Relaxed structures from a DFT study of Ru(EtCp)2 adsorbed on fluorinated monoclinic HfO2(-111), with 18.3 F per nm²

They can include metastable forms and reference structures, such as a clean host or a free molecule. Learned potentials proposed many of the starting structures, and made any amorphous part.

A slab (C14F48H18Hf36O48Ru), relaxed in r2SCAN+rVV10 with the first 48 atoms held:
165
Lattice="11.8704 0 0 -4.9449 11.0328 0 0 0 35" pbc="T T F"
F 9.338 1.95 5.002
F 3.736 5.632 5
F -1.868 9.308 5
F 0.893 5.012 5.549
F 6.496 1.331 5.55
F 7.156 8.689 5.55
F 2.478 2.905 5.79
F 8.741 6.584 5.793
F 3.136 10.257 5.793
F -0.059 2.375 5.91
F 6.208 6.051 5.912
F 0.603 9.726 5.913
F 7.902 3.656 6.112
F 2.297 7.333 6.113
F -3.308 11.009 6.113
F 10.588 0.273 6.436
F 4.982 3.952 6.436
F -0.624 7.63 6.437
O 4.238 0.622 6.831
Hf 9.644 2.478 6.787
O -1.368 4.301 6.831
Hf 4.039 6.155 6.787
O 4.898 7.978 6.832
Hf -1.566 9.832 6.787
Hf 6.326 0.195 7.047
Hf 0.721 3.875 7.045
Hf 6.986 7.552 7.046
Hf 3.796 2.488 7.232
Hf -1.809 6.166 7.234
Hf 4.457 9.844 7.234
F 8.348 0.873 7.5
F 2.743 4.551 7.499
F -2.862 8.229 7.502
Hf 0.484 0.349 7.714
Hf 6.749 4.027 7.713
Hf 1.143 7.705 7.713
F 1.806 2.053 7.871
O 5.873 2.157 7.941
F 8.072 5.729 7.873
O 0.267 5.835 7.941
F 2.467 9.407 7.875
O 6.533 9.512 7.942
O -0.677 2.062 8.205
O 5.588 5.74 8.205
O -0.017 9.419 8.206
O 8.494 3.226 8.455
O 2.889 6.904 8.455
O -2.716 10.583 8.455
O 3.808 2.912 9.173
O -1.792 6.593 9.169
O 4.473 10.263 9.176
O 6.605 0.209 9.493
O 0.998 3.882 9.486
O 7.262 7.555 9.479
O 0.21 0.25 9.817
O 6.479 3.925 9.817
O 0.869 7.607 9.816
Hf 5.486 1.983 10.107
Hf -0.096 5.65 10.088
Hf 6.169 9.325 10.094
O 4.206 0.421 10.266
Hf -0.292 2.313 10.297
O -1.399 4.099 10.256
Hf 5.969 5.986 10.291
O 4.875 7.774 10.274
Hf 0.372 9.674 10.308
O 9.625 1.681 10.536
Hf 8.536 3.473 10.499
O 4.019 5.367 10.516
Hf 2.921 7.152 10.512
Hf -2.679 10.825 10.516
O -1.571 9.039 10.55
Hf 8.351 0.112 10.716
Hf 2.751 3.81 10.73
Hf -2.863 7.482 10.711
O 1.76 1.851 10.983
O 8.024 5.526 10.986
O 2.416 9.205 10.992
O 1.637 5.586 11.343
O -3.96 9.254 11.331
O 7.241 1.902 11.359
O -1.181 6.528 11.632
O 4.444 2.886 11.653
O 5.101 10.206 11.655
O -0.268 2.582 12.344
O 5.982 6.178 12.348
O 0.43 9.981 12.361
O 2.636 0.045 12.613
O 8.889 3.706 12.6
O 3.304 7.408 12.59
O -3.244 7.285 12.847
F 0.168 0.066 12.917
O 2.346 3.626 12.863
F 0.8 7.434 12.917
O 3.053 10.951 12.859
Hf 1.477 1.765 13.069
F 6.421 3.69 13.117
Hf 7.738 5.428 13.082
Hf 2.146 9.107 13.107
F -0.129 4.901 13.317
F 6.181 8.534 13.296
F 5.468 1.318 13.407
Hf 7.603 1.896 13.612
Hf 4.382 3.308 13.65
Hf -1.183 6.961 13.567
Hf 5.138 10.622 13.6
Hf 1.891 5.609 13.745
Hf -3.657 9.255 13.745
O 9.647 1.47 13.886
O -1.565 8.845 13.906
O 3.952 5.207 13.95
Hf 4.847 6.99 14.024
Hf -1.413 3.312 14.054
Hf -0.74 10.689 14.059
F 3.184 1.806 14.386
F -2.369 5.483 14.369
F 3.945 9.145 14.356
F 0.324 2.126 14.688
F 6.615 5.864 14.69
F 0.996 9.496 14.707
F 8.332 3.339 14.894
F 2.629 7.147 14.866
F -2.844 10.699 14.934
F 0.141 6.558 15.008
F 6.56 10.148 14.963
F 7.215 0.882 15.151
F 1.74 4.462 15.245
F 8.114 8.081 15.235
F 5.378 3.096 15.28
F -1.069 3.857 15.83
F 5.098 7.443 15.844
F 4.499 0.136 15.861
H 11.05 1.019 16.637
H 5.034 9.556 16.834
C 10.05 0.776 16.965
C 4.539 10.487 17.063
C 9.078 1.701 17.464
H 6.041 1.843 17.463
H 9.192 2.773 17.516
C 3.231 10.618 17.627
H 2.551 9.803 17.824
C 7.916 0.97 17.871
C 6.635 1.575 18.345
H -0.278 2.974 18.487
H 0.545 10.802 18.707
H 6.861 2.513 18.862
Ru 9.653 0.337 19.048
C 5.813 0.662 19.245
C 0.213 3.167 19.442
H 1.135 2.583 19.468
H 0.49 4.221 19.477
H 4.916 1.173 19.599
H 0.601 0.253 19.791
H 6.396 0.344 20.111
C 11.483 0.235 20.224
H 6.061 9.08 20.263
C 5.761 10.095 20.472
C 10.724 1.381 20.63
C -0.705 2.811 20.606
H 10.276 3.447 20.584
C 4.516 10.504 21.038
C 9.473 0.896 21.136
H 3.71 9.851 21.336
H 8.678 1.514 21.527
H -0.195 3.034 21.551

A slab (C14F48H18Hf36O48Ru), relaxed in r2SCAN+rVV10 with the first 48 atoms held:
165
Lattice="11.8704 0 0 -4.9449 11.0328 0 0 0 35" pbc="T T F"
F 9.338 1.95 5.002
F 3.736 5.632 5
F -1.868 9.308 5
F 0.893 5.012 5.549
F 6.496 1.331 5.55
F 7.156 8.689 5.55
F 2.478 2.905 5.79
F 8.741 6.584 5.793
F 3.136 10.257 5.793
F -0.059 2.375 5.91
F 6.208 6.051 5.912
F 0.603 9.726 5.913
F 7.902 3.656 6.112
F 2.297 7.333 6.113
F -3.308 11.009 6.113
F 10.588 0.273 6.436
F 4.982 3.952 6.436
F -0.624 7.63 6.437
O 4.238 0.622 6.831
Hf 9.644 2.478 6.787
O -1.368 4.301 6.831
Hf 4.039 6.155 6.787
O 4.898 7.978 6.832
Hf -1.566 9.832 6.787
Hf 6.326 0.195 7.047
Hf 0.721 3.875 7.045
Hf 6.986 7.552 7.046
Hf 3.796 2.488 7.232
Hf -1.809 6.166 7.234
Hf 4.457 9.844 7.234
F 8.348 0.873 7.5
F 2.743 4.551 7.499
F -2.862 8.229 7.502
Hf 0.484 0.349 7.714
Hf 6.749 4.027 7.713
Hf 1.143 7.705 7.713
F 1.806 2.053 7.871
O 5.873 2.157 7.941
F 8.072 5.729 7.873
O 0.267 5.835 7.941
F 2.467 9.407 7.875
O 6.533 9.512 7.942
O -0.677 2.062 8.205
O 5.588 5.74 8.205
O -0.017 9.419 8.206
O 8.494 3.226 8.455
O 2.889 6.904 8.455
O -2.716 10.583 8.455
O 3.814 2.891 9.183
O -1.788 6.601 9.163
O 4.463 10.248 9.197
O 6.627 0.202 9.533
O 0.99 3.892 9.481
O 7.255 7.574 9.513
O 0.212 0.26 9.822
O 6.474 3.904 9.812
O 0.873 7.612 9.822
Hf 5.509 1.972 10.126
Hf -0.136 5.664 10.122
O -1.423 4.095 10.233
Hf 6.144 9.351 10.152
O 4.214 0.437 10.289
Hf -0.296 2.328 10.287
Hf 5.968 5.986 10.26
O 4.874 7.761 10.321
Hf 0.396 9.681 10.322
O 9.629 1.675 10.544
Hf 8.533 3.451 10.488
O 3.999 5.357 10.456
Hf 2.916 7.141 10.493
O -1.556 9.06 10.518
Hf -2.668 10.839 10.499
Hf 2.759 3.806 10.703
Hf -2.828 7.493 10.704
Hf 8.402 0.068 10.807
O 8.015 5.512 10.931
O 1.763 1.872 10.965
O 2.446 9.161 11.049
O 1.612 5.57 11.345
O 7.238 1.885 11.413
O -3.927 9.3 11.356
O 4.496 2.941 11.697
O -1.222 6.498 11.664
O 5.103 10.189 11.708
O -0.209 2.739 12.322
O 5.907 6.001 12.325
O 0.509 10.059 12.345
O 2.587 0.098 12.604
O 8.801 3.684 12.605
O 3.241 7.234 12.592
O 8.545 7.264 12.761
O 2.401 3.653 12.869
F 0.16 0.113 13.018
Hf 1.456 1.81 13.037
Hf 7.717 5.419 12.993
F 0.7 7.421 13.005
O 3.056 10.903 12.993
F 6.26 8.452 13.239
Hf 2.128 9.041 13.156
F 5.42 1.382 13.475
F -0.153 5.062 13.469
O -1.512 8.938 13.48
O 9.755 1.522 13.649
Hf 7.725 1.863 13.579
F 6.431 3.667 13.551
Hf 1.949 5.672 13.583
Hf -3.581 9.264 13.607
Hf 4.354 3.319 13.693
Hf -1.33 7.016 13.713
Hf 5.191 10.628 13.854
Hf 4.901 6.979 13.976
Hf -0.725 10.712 14.011
Hf -1.382 3.371 14.078
O 3.969 5.211 14.067
F 4.019 8.944 14.17
F 9.402 5.391 14.347
F 3.135 1.8 14.376
F 6.736 6.099 14.646
F 0.334 2.146 14.689
F 0.964 9.556 14.711
F 2.366 7.28 14.797
F -2.7 10.56 14.941
F 8.553 3.188 14.982
F -3.077 7.906 15.041
F 6.8 9.882 14.983
F 7.095 1.155 15.231
F 1.607 4.704 15.192
F -0.32 6.922 15.329
F 4.513 10.898 15.617
F 4.497 0.145 15.847
H 5.245 2.039 15.85
F 4.957 7.361 15.834
F -1.012 3.845 15.871
C 4.957 3.074 16.049
H 6.975 4.069 16.329
H 2.739 2.889 16.552
C 5.922 4.051 16.555
C 3.671 3.418 16.673
H 8.297 2.08 17.262
C 5.216 4.993 17.343
H 2.353 6.117 17.322
C 3.834 4.628 17.405
H 5.652 5.862 17.807
H 9.844 2.067 18.108
C 2.736 5.401 18.058
H 6.325 0.358 18.241
H 8.754 0.69 18.233
C 8.795 1.779 18.183
Ru 5.089 2.975 18.215
H 1.906 4.721 18.269
C 5.931 1.094 18.927
H 3.768 0.528 19.047
H 3.924 6.891 19.098
C 4.564 1.195 19.337
C 3.164 6.14 19.318
C 8.142 2.425 19.397
H 8.303 3.508 19.384
C 6.673 2.165 19.515
H 2.315 6.654 19.768
H 3.577 5.446 20.054
C 4.448 2.339 20.183
H 8.624 2.061 20.313
C 5.743 2.942 20.279
H 3.546 2.691 20.658
H 5.988 3.832 20.84

A slab (C14F48H18Hf36O48Ru), relaxed in r2SCAN+rVV10 with the first 48 atoms held:
165
Lattice="11.8704 0 0 -4.9449 11.0328 0 0 0 35" pbc="T T F"
F 9.338 1.95 5.002
F 3.736 5.632 5
F -1.868 9.308 5
F 0.893 5.012 5.549
F 6.496 1.331 5.55
F 7.156 8.689 5.55
F 2.478 2.905 5.79
F 8.741 6.584 5.793
F 3.136 10.257 5.793
F -0.059 2.375 5.91
F 6.208 6.051 5.912
F 0.603 9.726 5.913
F 7.902 3.656 6.112
F 2.297 7.333 6.113
F -3.308 11.009 6.113
F 10.588 0.273 6.436
F 4.982 3.952 6.436
F -0.624 7.63 6.437
O 4.238 0.622 6.831
Hf 9.644 2.478 6.787
O -1.368 4.301 6.831
Hf 4.039 6.155 6.787
O 4.898 7.978 6.832
Hf -1.566 9.832 6.787
Hf 6.326 0.195 7.047
Hf 0.721 3.875 7.045
Hf 6.986 7.552 7.046
Hf 3.796 2.488 7.232
Hf -1.809 6.166 7.234
Hf 4.457 9.844 7.234
F 8.348 0.873 7.5
F 2.743 4.551 7.499
F -2.862 8.229 7.502
Hf 0.484 0.349 7.714
Hf 6.749 4.027 7.713
Hf 1.143 7.705 7.713
F 1.806 2.053 7.871
O 5.873 2.157 7.941
F 8.072 5.729 7.873
O 0.267 5.835 7.941
F 2.467 9.407 7.875
O 6.533 9.512 7.942
O -0.677 2.062 8.205
O 5.588 5.74 8.205
O -0.017 9.419 8.206
O 8.494 3.226 8.455
O 2.889 6.904 8.455
O -2.716 10.583 8.455
O 3.811 2.912 9.176
O -1.794 6.588 9.171
O 4.472 10.271 9.17
O 6.598 0.206 9.479
O 1 3.881 9.486
O 7.261 7.555 9.476
O 0.21 0.251 9.815
O 6.476 3.929 9.816
O 0.871 7.603 9.815
Hf 5.501 1.974 10.095
Hf -0.1 5.65 10.091
Hf 6.163 9.327 10.088
O 4.21 0.42 10.276
Hf -0.291 2.312 10.299
O -1.394 4.098 10.27
Hf 5.972 5.989 10.296
O 4.87 7.774 10.259
Hf 0.367 9.667 10.294
O 9.633 1.686 10.537
Hf 8.53 3.471 10.513
O 4.026 5.362 10.536
Hf 2.926 7.15 10.511
O -1.581 9.039 10.529
Hf -2.683 10.823 10.512
Hf 8.343 0.132 10.712
Hf 2.742 3.805 10.726
Hf -2.868 7.487 10.714
O 1.761 1.846 10.99
O 8.025 5.529 10.988
O 2.416 9.21 10.98
O 7.246 1.906 11.333
O 1.643 5.58 11.345
O -3.969 9.256 11.329
O -1.173 6.548 11.635
O 5.089 10.216 11.635
O 4.432 2.863 11.658
O -0.259 2.556 12.354
O 6.006 6.245 12.351
O 0.389 9.894 12.35
O 2.643 0.031 12.606
O 8.914 3.728 12.608
O 3.325 7.427 12.596
O 3.025 10.975 12.846
F 0.166 0.047 12.934
O 2.365 3.606 12.86
F 6.431 3.741 12.933
O -3.239 7.3 12.855
F 0.836 7.401 12.944
Hf 1.489 1.75 13.088
Hf 7.755 5.438 13.083
Hf 2.151 9.115 13.081
F 5.502 1.196 13.301
F -0.13 4.903 13.301
F 6.153 8.577 13.314
Hf 4.45 3.281 13.602
Hf -1.163 6.961 13.574
Hf 5.101 10.634 13.572
Hf 1.911 5.569 13.744
Hf 7.524 1.896 13.757
Hf -3.692 9.256 13.759
O 3.995 5.155 13.92
O 9.617 1.474 13.951
Hf -1.409 3.3 14.035
Hf 4.85 6.978 14.03
O -1.603 8.829 13.972
Hf -0.749 10.65 14.026
F 3.261 1.799 14.364
F -2.362 5.509 14.383
F 3.898 9.191 14.384
F 0.329 2.101 14.693
F 6.595 5.789 14.691
F 0.999 9.476 14.689
F 8.338 3.374 14.913
F 2.721 7.048 14.898
F -2.898 10.74 14.91
F 5.851 2.811 14.981
F 0.155 6.551 15.019
F 6.434 10.225 15.014
F 7.395 0.727 15.242
F 1.671 4.408 15.202
F 8.018 8.109 15.253
F 4.519 0.142 15.817
F -1.091 3.821 15.823
F 5.213 7.56 15.791
H 5.497 4.679 16.684
H 4.216 2.298 16.905
C 4.498 4.526 17.063
H 2.445 0.727 17.235
H 0.739 2.564 17.232
C 3.816 3.263 17.179
C 3.645 5.535 17.612
H 3.873 6.587 17.671
C 2.546 3.494 17.807
C 1.466 2.488 18.049
C 2.453 4.897 18.067
C 1.968 1.054 18.159
H 1.144 0.369 18.366
H 1.605 5.391 18.518
H 2.706 0.961 18.958
H 0.923 2.768 18.957
Ru 4.159 4.089 19.162
H 6.908 3.309 19.766
C 5.973 3.555 20.246
H 4.948 1.57 20.406
H 6.112 5.772 20.53
C 4.933 2.636 20.584
C 5.552 4.857 20.65
H 1.245 4.19 20.878
H 2.327 1.901 21.155
C 3.863 3.359 21.201
C 4.255 4.737 21.236
H 3.667 5.551 21.633
C 2.61 2.764 21.765
C 1.445 3.742 21.853
H 0.54 3.24 22.196
H 1.657 4.552 22.553
H 2.827 2.37 22.765

A slab (C14F48H18Hf36O48Ru), relaxed in r2SCAN+rVV10 with the first 48 atoms held:
165
Lattice="11.8704 0 0 -4.9449 11.0328 0 0 0 35" pbc="T T F"
F 9.338 1.95 5.002
F 3.736 5.632 5
F -1.868 9.308 5
F 0.893 5.012 5.549
F 6.496 1.331 5.55
F 7.156 8.689 5.55
F 2.478 2.905 5.79
F 8.741 6.584 5.793
F 3.136 10.257 5.793
F -0.059 2.375 5.91
F 6.208 6.051 5.912
F 0.603 9.726 5.913
F 7.902 3.656 6.112
F 2.297 7.333 6.113
F -3.308 11.009 6.113
F 10.588 0.273 6.436
F 4.982 3.952 6.436
F -0.624 7.63 6.437
O 4.238 0.622 6.831
Hf 9.644 2.478 6.787
O -1.368 4.301 6.831
Hf 4.039 6.155 6.787
O 4.898 7.978 6.832
Hf -1.566 9.832 6.787
Hf 6.326 0.195 7.047
Hf 0.721 3.875 7.045
Hf 6.986 7.552 7.046
Hf 3.796 2.488 7.232
Hf -1.809 6.166 7.234
Hf 4.457 9.844 7.234
F 8.348 0.873 7.5
F 2.743 4.551 7.499
F -2.862 8.229 7.502
Hf 0.484 0.349 7.714
Hf 6.749 4.027 7.713
Hf 1.143 7.705 7.713
F 1.806 2.053 7.871
O 5.873 2.157 7.941
F 8.072 5.729 7.873
O 0.267 5.835 7.941
F 2.467 9.407 7.875
O 6.533 9.512 7.942
O -0.677 2.062 8.205
O 5.588 5.74 8.205
O -0.017 9.419 8.206
O 8.494 3.226 8.455
O 2.889 6.904 8.455
O -2.716 10.583 8.455
O 3.811 2.907 9.172
O -1.796 6.591 9.176
O 4.473 10.27 9.171
O 6.603 0.197 9.479
O 0.999 3.887 9.489
O 7.263 7.562 9.49
O 0.21 0.251 9.817
O 6.475 3.928 9.816
O 0.875 7.603 9.817
Hf 5.511 1.968 10.09
Hf -0.121 5.66 10.108
Hf 6.168 9.328 10.091
O 4.216 0.418 10.273
Hf -0.289 2.318 10.306
O -1.399 4.098 10.262
Hf 5.974 5.99 10.298
O 4.866 7.777 10.265
Hf 0.364 9.662 10.292
Hf 8.53 3.468 10.517
O 4.018 5.358 10.533
Hf 2.93 7.148 10.498
O -1.586 9.045 10.517
Hf -2.682 10.831 10.514
O 9.64 1.682 10.551
Hf 8.347 0.128 10.715
Hf 2.743 3.789 10.709
Hf -2.853 7.487 10.735
O 1.754 1.852 10.992
O 8.025 5.529 10.982
O 2.423 9.2 10.991
O 7.25 1.898 11.327
O -3.967 9.266 11.349
O 1.634 5.578 11.357
O 4.442 2.854 11.643
O 5.084 10.208 11.636
O -1.16 6.559 11.659
O 5.992 6.246 12.343
O 0.375 9.844 12.349
O -0.232 2.623 12.361
O 2.653 0.068 12.589
O 8.911 3.73 12.605
O 3.272 7.364 12.61
F 0.139 0.081 12.923
O 2.394 3.601 12.858
F 6.439 3.734 12.926
O -3.262 7.302 12.866
O 3.017 10.961 12.855
Hf 1.486 1.754 13.109
Hf 7.743 5.438 13.069
F 0.815 7.362 13.131
Hf 2.13 9.101 13.083
F 5.513 1.169 13.28
F 6.134 8.573 13.317
F -0.122 4.994 13.428
Hf 4.478 3.266 13.585
Hf 2.004 5.574 13.613
Hf 5.079 10.641 13.571
Hf -1.225 6.986 13.659
Hf -3.718 9.283 13.746
Hf 7.534 1.888 13.77
O 9.632 1.49 13.921
O 4.047 5.141 13.917
O -1.659 8.887 13.948
Hf -0.76 10.668 14.029
Hf -1.408 3.333 14.05
Hf 4.855 6.986 14.06
F 3.282 1.812 14.374
F -2.42 5.481 14.385
F 3.898 9.152 14.365
F 0.341 2.155 14.708
F 6.598 5.825 14.684
F 1.01 9.544 14.691
F 8.333 3.358 14.922
F 2.732 7.003 14.912
F -2.983 10.832 14.857
F 5.856 2.766 14.963
F 6.401 10.231 15.011
F 1.642 4.571 15.179
F 8.002 8.143 15.25
F 7.44 0.717 15.256
F -0.241 6.782 15.294
F 4.426 0.08 15.847
F 5.176 7.52 15.842
F -1.137 3.802 15.855
H 2.444 1.56 16.726
H 3.222 4.848 16.834
H 5.838 5.507 17.067
C 4.013 4.199 17.176
H 1.145 3.651 17.322
C 5.398 4.556 17.319
C 2.573 2.051 17.697
C 3.836 2.857 17.672
C 6.083 3.432 17.873
H 0.434 2.193 17.996
C 1.313 2.84 18.029
H 3.224 6.955 18.049
C 5.126 2.395 18.089
H 7.14 3.378 18.087
H 2.707 1.236 18.414
H 5.332 1.413 18.488
H 1.856 7.989 18.493
C 2.715 7.441 18.884
H 1.389 3.272 19.027
Ru 4.581 4.152 19.276
H 3.405 8.17 19.314
H 1.504 5.764 19.497
C 2.275 6.414 19.921
H 5.215 6.829 20.218
C 3.385 5.555 20.444
C 4.77 5.904 20.549
H 1.805 6.931 20.767
C 3.24 4.24 20.994
H 2.311 3.697 21.082
C 5.47 4.812 21.148
C 4.522 3.78 21.423
H 6.528 4.774 21.356
H 4.735 2.826 21.881

The free adsorbate (C14H18Ru), relaxed in r2SCAN+rVV10:
33
C14H18Ru
Ru 0.287 -0.7 -0.177
C -1.203 -1.462 -1.572
C -1.434 -0.064 -1.361
C -2.686 0.578 -0.852
C -3.464 -0.274 0.142
C -0.262 0.628 -1.811
C 0.68 -0.333 -2.289
C 0.096 -1.628 -2.141
H -1.892 -2.259 -1.338
H -2.424 1.537 -0.396
H -3.331 0.814 -1.708
H -3.81 -1.202 -0.315
H -4.341 0.259 0.51
H -2.834 -0.538 0.994
H -0.129 1.699 -1.797
H 1.657 -0.122 -2.695
H 0.556 -2.566 -2.413
C 2.108 -0.76 1.019
C 1.314 0.358 1.434
C 1.721 1.798 1.449
C 2.689 2.182 0.339
C 0.073 -0.165 1.921
C 0.099 -1.588 1.802
C 1.361 -1.956 1.244
H 3.102 -0.71 0.602
H 0.818 2.412 1.385
H 2.175 2.026 2.422
H 2.265 1.937 -0.636
H 3.636 1.647 0.435
H 2.911 3.249 0.367
H -0.738 0.427 2.318
H -0.69 -2.266 2.087
H 1.692 -2.96 1.031
